Relaxed structures: Fm-3m YSe(100) on Cmcm TiSi2(010)

4 cells of YSe(100) on 5 of TiSi2(010), with [01-1] along [201]; the film is strained by −1.9% and −3.0% in the plane and +0.6% along its normal. The learned potential PET-MAD placed the film on the substrate, for up to three pairs of terminations. DFT then relaxed up to 6 Å on each side of the interface, with the rest of the substrate held and the rest of the film rigid, and the same atoms of each slab alone.

The interface (20 Se, 40 Si, 20 Ti and 20 Y atoms), relaxed in r2SCAN+rVV10:
100
Lattice="-7.0448 3.5634 0 -3.5224 -7.1268 0 0 0 40.32" pbc="T T F"
Ti -3.526 -6.236 6.949
Ti -7.048 -2.673 6.949
Ti -3.526 -2.673 6.949
Ti -7.048 0.891 6.949
Ti -3.526 0.891 6.949
Si -5.287 -4.454 7.132
Si -8.809 -0.89 7.132
Si -5.287 -0.89 7.132
Si -1.764 -0.89 7.132
Si -5.287 2.673 7.132
Si -8.807 -2.674 8.861
Si -5.284 -2.674 8.861
Si -1.762 -2.674 8.861
Si -5.284 0.889 8.861
Si -1.762 0.889 8.861
Ti -7.044 -4.457 9.529
Ti -3.522 -4.457 9.529
Ti -7.044 -0.893 9.529
Ti -3.522 -0.893 9.529
Ti -7.044 2.67 9.529
Si -3.522 -6.236 11.482
Si -5.284 -4.454 11.489
Si -7.045 -2.673 11.482
Si -3.522 -2.673 11.482
Si -8.806 -0.891 11.489
Si -5.284 -0.891 11.489
Si -1.761 -0.891 11.489
Si -7.045 0.891 11.482
Si -3.522 0.891 11.482
Si -5.284 2.673 11.489
Ti -8.806 -2.673 13.469
Ti -5.284 -2.673 13.469
Ti -1.761 -2.673 13.469
Ti -5.284 0.891 13.469
Ti -1.761 0.891 13.469
Si -3.525 -0.891 14.044
Si -7.044 -4.455 14.058
Si -3.526 -4.457 14.051
Si -7.044 -0.889 14.059
Si -7.042 2.664 14.051
Si -3.519 -6.243 15.634
Si -7.047 -2.675 15.648
Si -3.523 -2.671 15.632
Si -3.522 0.883 15.647
Si -7.052 0.889 15.672
Ti -5.281 -4.464 16.233
Ti -8.816 -0.887 16.2
Ti -5.292 -0.895 16.224
Ti -1.755 -0.887 16.177
Ti -5.277 2.652 16.227
Si -8.803 -2.682 18.137
Si -3.493 -0.922 18.143
Si -1.775 -2.661 18.21
Si -7.032 -4.464 18.289
Si -3.511 -4.47 18.349
Si -5.278 -2.655 18.272
Si -7.099 -0.889 18.318
Si -5.271 0.85 18.331
Si -1.764 0.884 18.284
Si -7.049 2.708 18.253
Y -7.101 1.148 20.674
Y -5.327 -4.142 20.788
Y -8.894 -2.24 20.876
Y -3.61 -0.396 20.859
Se -2.722 -3.138 21.716
Se -6.207 -1.452 21.744
Se -0.936 0.325 21.74
Se -4.513 2.208 21.75
Se -8.888 -2.298 24.437
Se -3.604 -0.517 24.441
Se -5.359 -4.097 24.454
Se -7.121 1.248 24.481
Y -2.721 -3.188 24.592
Y -6.24 -1.423 24.607
Y -0.958 0.356 24.602
Y -4.486 2.156 24.608
Y -5.362 -4.09 27.436
Se -2.72 -3.2 27.436
Y -8.884 -2.309 27.436
Se -6.242 -1.418 27.436
Y -3.6 -0.527 27.436
Se -0.959 0.364 27.436
Y -7.123 1.255 27.436
Se -4.481 2.146 27.436
Se -5.365 -4.092 30.228
Se -8.887 -2.31 30.228
Se -3.604 -0.528 30.228
Se -7.126 1.254 30.228
Y -2.723 -3.202 30.42
Y -6.245 -1.42 30.42
Y -0.962 0.362 30.42
Y -4.484 2.143 30.42
Y -5.366 -4.089 32.965
Y -8.888 -2.307 32.965
Y -3.605 -0.525 32.965
Y -7.127 1.256 32.965
Se -2.724 -3.198 33.423
Se -6.246 -1.416 33.423
Se -0.962 0.365 33.423
Se -4.485 2.147 33.423

The strained slab of Fm-3m YSe(100) alone (20 Se and 20 Y atoms), relaxed in r2SCAN+rVV10:
40
Lattice="-7.0448 3.5634 0 -3.5224 -7.1268 0 0 0 25.6" pbc="T T F"
Se -2.721 -3.237 6.625
Se -6.244 -1.455 6.625
Se -0.96 0.327 6.625
Se -4.482 2.108 6.625
Y -5.363 -4.128 7.239
Y -8.886 -2.346 7.239
Y -3.602 -0.565 7.239
Y -7.124 1.217 7.239
Y -2.721 -3.237 9.612
Y -6.244 -1.456 9.612
Y -0.96 0.326 9.612
Y -4.482 2.108 9.612
Se -5.363 -4.128 10.026
Se -8.885 -2.346 10.026
Se -3.602 -0.565 10.026
Se -7.124 1.217 10.026
Y -5.363 -4.128 12.807
Se -2.721 -3.237 12.807
Y -8.885 -2.346 12.807
Se -6.243 -1.455 12.807
Y -3.601 -0.564 12.807
Se -0.96 0.327 12.807
Y -7.124 1.217 12.807
Se -4.482 2.108 12.807
Se -5.366 -4.129 15.599
Se -8.889 -2.347 15.599
Se -3.605 -0.565 15.599
Se -7.127 1.216 15.599
Y -2.724 -3.239 15.791
Y -6.246 -1.457 15.791
Y -0.963 0.325 15.791
Y -4.485 2.106 15.791
Y -5.367 -4.126 18.337
Y -8.889 -2.344 18.337
Y -3.606 -0.563 18.337
Y -7.128 1.219 18.337
Se -2.725 -3.235 18.794
Se -6.247 -1.453 18.794
Se -0.963 0.328 18.794
Se -4.486 2.11 18.794

The interface (20 Se, 40 Si, 20 Ti and 20 Y atoms), relaxed in r2SCAN+rVV10:
100
Lattice="-7.0448 3.5634 0 -3.5224 -7.1268 0 0 0 40.32" pbc="T T F"
Si -8.805 -2.675 6.799
Si -5.283 -2.675 6.799
Si -1.76 -2.675 6.799
Si -5.283 0.889 6.799
Si -1.76 0.889 6.799
Ti -7.045 -4.455 7.389
Ti -3.522 -4.455 7.389
Ti -7.045 -0.892 7.389
Ti -3.522 -0.892 7.389
Ti -7.045 2.671 7.389
Si -3.52 -6.234 9.342
Si -7.043 -2.67 9.342
Si -3.52 -2.67 9.342
Si -7.043 0.893 9.342
Si -3.52 0.893 9.342
Si -8.805 -4.452 9.363
Si -5.282 -4.452 9.363
Si -8.805 -0.889 9.363
Si -5.282 -0.889 9.363
Si -1.76 -0.889 9.363
Ti -8.806 -2.672 11.359
Ti -5.284 -2.672 11.359
Ti -1.761 -2.672 11.359
Ti -5.284 0.891 11.359
Ti -1.761 0.891 11.359
Si -7.045 -4.454 11.931
Si -3.522 -4.454 11.931
Si -7.045 -0.891 11.931
Si -3.522 -0.891 11.931
Si -7.045 2.673 11.931
Si -3.522 -6.236 13.507
Si -7.045 -2.673 13.507
Si -3.522 -2.673 13.507
Si -7.045 0.891 13.507
Si -3.522 0.891 13.507
Ti -5.28 -4.453 14.067
Ti -8.809 -0.892 14.067
Ti -5.285 -0.888 14.066
Ti -1.762 -0.891 14.078
Ti -5.282 2.669 14.065
Si -5.284 -6.229 16.073
Si -7.051 -4.467 16.082
Si -3.523 -4.455 16.111
Si -8.816 -2.667 16.067
Si -5.275 -2.679 16.07
Si -1.763 -2.679 16.074
Si -7.041 -0.881 16.083
Si -3.531 -0.891 16.088
Si -5.285 0.892 16.095
Si -7.038 2.672 16.088
Ti -3.524 -6.239 18.037
Ti -7.044 -2.677 17.958
Ti -3.525 -2.67 18.045
Ti -7.052 0.901 18.035
Ti -3.522 0.882 18.038
Si -1.768 -0.89 18.242
Si -8.745 -4.452 18.806
Si -5.285 -4.401 18.815
Si -8.787 -0.958 18.808
Si -5.36 -0.892 18.826
Y -6.986 -2.649 20.962
Y -1.703 -0.874 21.024
Y -3.482 -4.45 21.142
Y -5.24 0.887 21.145
Se -6.14 -5.362 21.86
Se -9.654 -3.532 21.851
Se -4.315 -1.797 21.857
Se -7.865 0.042 21.86
Se -6.994 -2.662 24.517
Se -1.71 -0.88 24.526
Se -3.473 -4.448 24.555
Se -5.234 0.898 24.553
Y -6.115 -5.335 24.711
Y -9.634 -3.557 24.707
Y -4.352 -1.773 24.709
Y -7.877 0.01 24.71
Se -6.114 -5.336 27.535
Y -3.472 -4.445 27.535
Se -9.636 -3.554 27.535
Y -6.995 -2.663 27.535
Se -4.353 -1.773 27.535
Y -1.711 -0.882 27.535
Se -7.875 0.009 27.535
Y -5.233 0.9 27.535
Se -3.476 -4.446 30.327
Se -6.998 -2.665 30.327
Se -1.714 -0.883 30.327
Se -5.237 0.899 30.327
Y -6.117 -5.338 30.519
Y -9.64 -3.557 30.519
Y -4.356 -1.775 30.519
Y -7.878 0.007 30.519
Y -3.476 -4.444 33.065
Y -6.999 -2.662 33.065
Y -1.715 -0.88 33.065
Y -5.238 0.902 33.065
Se -6.118 -5.335 33.522
Se -9.64 -3.553 33.522
Se -4.357 -1.771 33.522
Se -7.879 0.011 33.522

The interface (20 Se, 40 Si, 20 Ti and 20 Y atoms), relaxed in r2SCAN+rVV10:
100
Lattice="-7.0448 3.5634 0 -3.5224 -7.1268 0 0 0 40.32" pbc="T T F"
Si -3.527 -6.234 7.282
Si -8.808 -4.448 7.298
Si -5.286 -4.448 7.298
Si -7.049 -2.671 7.282
Si -3.527 -2.671 7.282
Si -8.808 -0.885 7.298
Si -5.286 -0.885 7.298
Si -1.763 -0.885 7.298
Si -7.049 0.892 7.282
Si -3.527 0.892 7.282
Ti -8.809 -2.671 9.312
Ti -5.286 -2.671 9.312
Ti -1.764 -2.672 9.312
Ti -5.286 0.892 9.312
Ti -1.764 0.892 9.312
Si -7.048 -4.452 9.799
Si -3.525 -4.452 9.799
Si -7.048 -0.889 9.799
Si -3.525 -0.889 9.799
Si -7.048 2.674 9.799
Si -3.523 -6.236 11.416
Si -7.045 -2.673 11.416
Si -3.523 -2.673 11.416
Si -7.045 0.89 11.416
Si -3.523 0.89 11.416
Ti -5.284 -4.454 12.036
Ti -8.806 -0.891 12.036
Ti -5.284 -0.891 12.036
Ti -1.761 -0.891 12.036
Ti -5.284 2.673 12.036
Si -3.529 -4.46 14.034
Si -7.044 -4.444 14.04
Si -8.81 -2.673 14.025
Si -5.279 -2.668 14.019
Si -1.766 -2.676 14.019
Si -7.045 -0.89 14.031
Si -3.516 -0.884 14.034
Si -5.279 0.892 14.026
Si -1.761 0.892 14.02
Si -7.046 2.664 14.04
Ti -3.548 -6.252 16.008
Ti -7.042 -2.681 15.984
Ti -3.523 -2.671 15.99
Ti -7.049 0.9 15.986
Ti -3.498 0.909 16.008
Si -8.856 -0.91 16.643
Si -5.235 -0.869 16.642
Si -8.806 -4.452 16.703
Si -5.27 -4.424 16.705
Si -1.776 -0.918 16.703
Si -5.285 -6.234 18.261
Si -1.851 -2.695 18.35
Si -5.197 -2.646 18.349
Si -8.796 -2.732 18.374
Ti -7.045 -0.887 18.377
Si -5.294 0.956 18.375
Ti -3.473 -4.545 18.72
Ti -3.575 -0.796 18.717
Ti -6.965 -4.386 18.756
Ti -7.125 2.61 18.752
Y -1.765 0.892 21.08
Y -7.046 -0.894 21.155
Y -3.529 -2.663 21.325
Y -8.813 -4.443 21.397
Se -2.678 -5.299 21.49
Se -6.199 -3.589 21.488
Se -4.379 -0.026 21.49
Se -7.897 1.809 21.492
Se -5.292 -6.223 24.211
Se -7.053 -0.878 24.161
Se -8.812 -4.446 24.298
Se -3.529 -2.664 24.276
Y -2.654 -5.326 24.366
Y -6.183 -3.554 24.363
Y -0.879 -1.763 24.367
Y -4.405 -0.004 24.366
Y -5.292 -6.224 27.2
Se -2.65 -5.333 27.2
Y -8.814 -4.442 27.2
Se -6.173 -3.551 27.2
Y -3.531 -2.66 27.2
Se -0.889 -1.769 27.2
Y -7.053 -0.879 27.2
Se -4.411 0.012 27.2
Se -5.295 -6.225 29.992
Se -8.818 -4.443 29.992
Se -3.534 -2.662 29.992
Se -7.057 -0.88 29.992
Y -2.653 -5.335 30.184
Y -6.176 -3.553 30.184
Y -0.892 -1.772 30.184
Y -4.415 0.01 30.184
Y -5.296 -6.222 32.73
Y -8.819 -4.44 32.73
Y -3.535 -2.659 32.73
Y -7.057 -0.877 32.73
Se -2.654 -5.331 33.187
Se -6.176 -3.55 33.187
Se -0.893 -1.768 33.187
Se -4.415 0.014 33.187
